Relaxed structures: Sc2RuZn2

In Sc2RuZn2, every Zn atom was replaced by Mg, Cu, Ag or Cd. Each began in the structure of Sc2RuZn2, and the atoms and the lattice relaxed within its symmetry.

Sc2RuZn2 (I4/mmm), relaxed in PBEsol (our DFT code):
{"group": "I4/mmm", "cell": {"a": 3.22, "c": 15.887}, "sites": [["Ru", "2a", 0, 0, 0], ["Sc", "4e", 0, 0, 0.4055], ["Zn", "4e", 0, 0, 0.2101]]}

Sc2RuZn2 (I4/mmm), relaxed in BLYP (VASP):
{"group": "I4/mmm", "cell": {"a": 3.321, "c": 16.381}, "sites": [["Ru", "2a", 0, 0, 0], ["Sc", "4e", 0, 0, 0.4065], ["Zn", "4e", 0, 0, 0.2092]]}

Sc2RuZn2 (I4/mmm), relaxed in r2SCAN+SOC (our DFT code):
{"group": "I4/mmm", "cell": {"a": 3.248, "c": 16.014}, "sites": [["Ru", "2a", 0, 0, 0], ["Sc", "4e", 0, 0, 0.4056], ["Zn", "4e", 0, 0, 0.2105]]}

Sc2RuZn2 (I4/mmm), relaxed in TM (VASP):
{"group": "I4/mmm", "cell": {"a": 3.24, "c": 15.898}, "sites": [["Ru", "2a", 0, 0, 0], ["Sc", "4e", 0, 0, 0.4047], ["Zn", "4e", 0, 0, 0.2106]]}

Sc2RuZn2 (I4/mmm), relaxed in HSE06 (our DFT code):
{"group": "I4/mmm", "cell": {"a": 3.227, "c": 16.599}, "sites": [["Ru", "2a", 0, 0, 0], ["Sc", "4e", 0, 0, 0.4089], ["Zn", "4e", 0, 0, 0.209]]}

Sc2RuZn2 (I4/mmm), relaxed in rev-vdW-DF2 (CP2K):
{"group": "I4/mmm", "cell": {"a": 3.255, "c": 15.993}, "sites": [["Ru", "2a", 0, 0, 0], ["Sc", "4e", 0, 0, 0.4056], ["Zn", "4e", 0, 0, 0.2089]]}

Sc2RuMg2 (I4/mmm), relaxed in PBEsol (our DFT code):
{"group": "I4/mmm", "cell": {"a": 3.201, "c": 19.759}, "sites": [["Mg", "4e", 0, 0, 0.1959], ["Ru", "2a", 0, 0, 0], ["Sc", "4e", 0, 0, 0.4231]]}

Sc2RuMg2 (I4/mmm), relaxed in r2SCAN+SOC (our DFT code):
{"group": "I4/mmm", "cell": {"a": 3.242, "c": 19.628}, "sites": [["Mg", "4e", 0, 0, 0.1972], ["Ru", "2a", 0, 0, 0], ["Sc", "4e", 0, 0, 0.4225]]}

Sc2RuMg2 (I4/mmm), relaxed in HSE06 (our DFT code):
{"group": "I4/mmm", "cell": {"a": 3.229, "c": 19.945}, "sites": [["Mg", "4e", 0, 0, 0.1965], ["Ru", "2a", 0, 0, 0], ["Sc", "4e", 0, 0, 0.424]]}

Sc2RuCu2 (I4/mmm), relaxed in PBEsol (our DFT code):
{"group": "I4/mmm", "cell": {"a": 3.206, "c": 14.746}, "sites": [["Cu", "4e", 0, 0, 0.2106], ["Ru", "2a", 0, 0, 0], ["Sc", "4e", 0, 0, 0.3969]]}

Sc2RuCu2 (I4/mmm), relaxed in r2SCAN+SOC (our DFT code):
{"group": "I4/mmm", "cell": {"a": 3.23, "c": 14.878}, "sites": [["Cu", "4e", 0, 0, 0.211], ["Ru", "2a", 0, 0, 0], ["Sc", "4e", 0, 0, 0.3971]]}

Sc2RuCu2 (I4/mmm), relaxed in HSE06 (our DFT code):
{"group": "I4/mmm", "cell": {"a": 3.248, "c": 14.937}, "sites": [["Cu", "4e", 0, 0, 0.2103], ["Ru", "2a", 0, 0, 0], ["Sc", "4e", 0, 0, 0.3983]]}

Sc2RuAg2 (I4/mmm), relaxed in r2SCAN+SOC (our DFT code):
{"group": "I4/mmm", "cell": {"a": 3.322, "c": 16.047}, "sites": [["Ag", "4e", 0, 0, 0.2009], ["Ru", "2a", 0, 0, 0], ["Sc", "4e", 0, 0, 0.406]]}

Sc2RuAg2 (I4/mmm), relaxed in HSE06 (our DFT code):
{"group": "I4/mmm", "cell": {"a": 3.308, "c": 16.377}, "sites": [["Ag", "4e", 0, 0, 0.1996], ["Ru", "2a", 0, 0, 0], ["Sc", "4e", 0, 0, 0.4083]]}

Sc2RuCd2 (I4/mmm), relaxed in PBEsol (our DFT code):
{"group": "I4/mmm", "cell": {"a": 3.211, "c": 18.442}, "sites": [["Cd", "4e", 0, 0, 0.1982], ["Ru", "2a", 0, 0, 0], ["Sc", "4e", 0, 0, 0.4175]]}

Sc2RuCd2 (I4/mmm), relaxed in BLYP (VASP) (doubtful: it relaxed to a cell whose proportions differ from the given one's by over 8%):
{"group": "I4/mmm", "cell": {"a": 3.268, "c": 20.035}, "sites": [["Cd", "4e", 0, 0, 0.1929], ["Ru", "2a", 0, 0, 0], ["Sc", "4e", 0, 0, 0.422]]}

Sc2RuCd2 (I4/mmm), relaxed in r2SCAN+SOC (our DFT code):
{"group": "I4/mmm", "cell": {"a": 3.267, "c": 18.244}, "sites": [["Cd", "4e", 0, 0, 0.199], ["Ru", "2a", 0, 0, 0], ["Sc", "4e", 0, 0, 0.4168]]}

Sc2RuCd2 (I4/mmm), relaxed in TM (VASP):
{"group": "I4/mmm", "cell": {"a": 3.263, "c": 18.018}, "sites": [["Cd", "4e", 0, 0, 0.1993], ["Ru", "2a", 0, 0, 0], ["Sc", "4e", 0, 0, 0.4156]]}

Sc2RuCd2 (I4/mmm), relaxed in HSE06 (our DFT code):
{"group": "I4/mmm", "cell": {"a": 3.22, "c": 19.219}, "sites": [["Cd", "4e", 0, 0, 0.1965], ["Ru", "2a", 0, 0, 0], ["Sc", "4e", 0, 0, 0.4206]]}

Sc2RuCd2 (I4/mmm), relaxed in rev-vdW-DF2 (CP2K):
{"group": "I4/mmm", "cell": {"a": 3.228, "c": 18.854}, "sites": [["Cd", "4e", 0, 0, 0.1967], ["Ru", "2a", 0, 0, 0], ["Sc", "4e", 0, 0, 0.4184]]}

Sc2RuCd2 (I4/mmm), held on the lattice of Sc2RuZn2, relaxed in r2SCAN (our DFT code):
{"group": "I4/mmm", "cell": {"a": 3.248, "c": 16.013}, "sites": [["Cd", "4e", 0, 0, 0.2006], ["Ru", "2a", 0, 0, 0], ["Sc", "4e", 0, 0, 0.4108]]}

Sc2RuCd2 (I4/mmm), held on the lattice of Sc2RuZn2, relaxed in PBEsol (our DFT code):
{"group": "I4/mmm", "cell": {"a": 3.22, "c": 15.887}, "sites": [["Cd", "4e", 0, 0, 0.2002], ["Ru", "2a", 0, 0, 0], ["Sc", "4e", 0, 0, 0.4108]]}

Sc2RuCd2 (I4/mmm), held on the lattice of Sc2RuZn2, relaxed in r2SCAN+SOC (our DFT code):
{"group": "I4/mmm", "cell": {"a": 3.248, "c": 16.014}, "sites": [["Cd", "4e", 0, 0, 0.2006], ["Ru", "2a", 0, 0, 0], ["Sc", "4e", 0, 0, 0.4108]]}

Sc2RuCd2 (I4/mmm), held on the lattice of Sc2RuZn2, relaxed in HSE06 (our DFT code):
{"group": "I4/mmm", "cell": {"a": 3.227, "c": 16.599}, "sites": [["Cd", "4e", 0, 0, 0.2003], ["Ru", "2a", 0, 0, 0], ["Sc", "4e", 0, 0, 0.4128]]}
